Relaxed point defects in Ba3Ir2O9 (R-3m)

Each is one defect in a periodic cell, named by the atoms that it adds and removes. Nearby atoms may have rearranged, and its site needn't be the most stable one. Unless it was free, the lattice is the bulk crystal's, which may come from another functional.

One O vacancy (Ba18Ir12O53), relaxed in r2SCAN:
83
Lattice="-2.8591 -8.2535 6.9139 8.5772 1.6507 6.9139 -25.7317 -1.6507 -6.9139" pbc="T T T"
O -24.226 -2.495 -4.736
Ba -14.309 -1.656 -2.463
Ba -20.031 -1.599 -2.446
O -21.524 -4.076 -2.164
O -18.542 -4.061 -2.168
O -17.174 -1.702 -2.16
Ir -17.183 -3.276 -1.187
O -24.188 -7.458 -0.074
Ba -14.383 -4.904 -0.05
O -14.242 -0.079 -0.051
O -21.407 -7.424 0.049
Ba -20.024 -4.95 0.02
O -17.177 -4.931 0.013
O -18.596 -2.454 0.009
O -15.746 -2.472 0.019
O -12.879 -2.483 0.013
O -10.02 -2.51 0.038
O -7.159 -2.489 0.016
Ba -11.43 -0.006 -0.008
O -8.578 -0.018 -0.015
Ba -5.73 -0.001 0.001
Ir -22.872 -6.619 1.208
Ir -17.154 -6.6 1.205
Ir -14.287 -1.651 1.204
Ir -8.576 -1.659 1.209
Ir -2.862 -1.653 1.215
O -22.88 -8.183 2.196
O -17.162 -8.181 2.168
O -21.538 -5.811 2.216
O -18.498 -5.808 2.203
O -15.746 -5.837 2.155
O -14.278 -3.239 2.19
O -8.574 -3.224 2.2
O -2.86 -3.229 2.188
O -12.936 -0.853 2.188
O -9.933 -0.859 2.188
O -7.219 -0.861 2.181
O -4.228 -0.879 2.2
O -1.497 -0.878 2.201
O -10.273 -5.736 2.255
Ba -20.013 -8.255 2.483
Ba -17.144 -3.3 2.489
Ba -5.726 -3.314 2.485
Ba -11.415 -3.186 2.528
Ba -2.842 -4.969 4.435
Ba -8.599 -4.948 4.443
Ba -14.33 -4.945 4.503
Ba -0.015 -0.011 4.467
O -15.718 -7.458 4.667
O -18.486 -7.422 4.698
O -12.807 -7.36 4.74
O -10.077 -7.375 4.733
O -7.054 -7.388 4.745
O -17.106 -5.059 4.695
O -11.467 -5.015 4.746
O -5.736 -5.011 4.744
O -7.25 -2.416 4.738
O 2.838 -0.078 4.748
O -4.239 -2.454 4.751
O -1.525 -2.51 4.805
O 1.48 -2.443 4.759
O -2.836 -0.131 4.756
Ir -17.105 -6.644 5.656
Ir -11.438 -6.593 5.721
Ir 2.845 -1.649 5.729
Ir -5.736 -6.569 5.751
Ir -2.886 -1.682 5.757
Ba -2.833 -8.201 6.943
O -1.17 -5.924 6.913
O -10.02 -5.763 6.925
O -7.207 -5.769 6.883
Ba -0.031 -3.359 6.941
O 2.857 -3.303 6.927
O 4.281 -0.814 6.924
O -5.726 -8.231 6.953
O -4.393 -5.677 7.011
O -2.993 -3.289 7.005
Ir -3.058 -4.847 8.209
O 1.454 -4.205 9.072
O -3.024 -6.408 9.169
Ba -5.793 -6.691 9.441
Ba -0.042 -6.588 9.366
O 4.248 -5.683 11.726
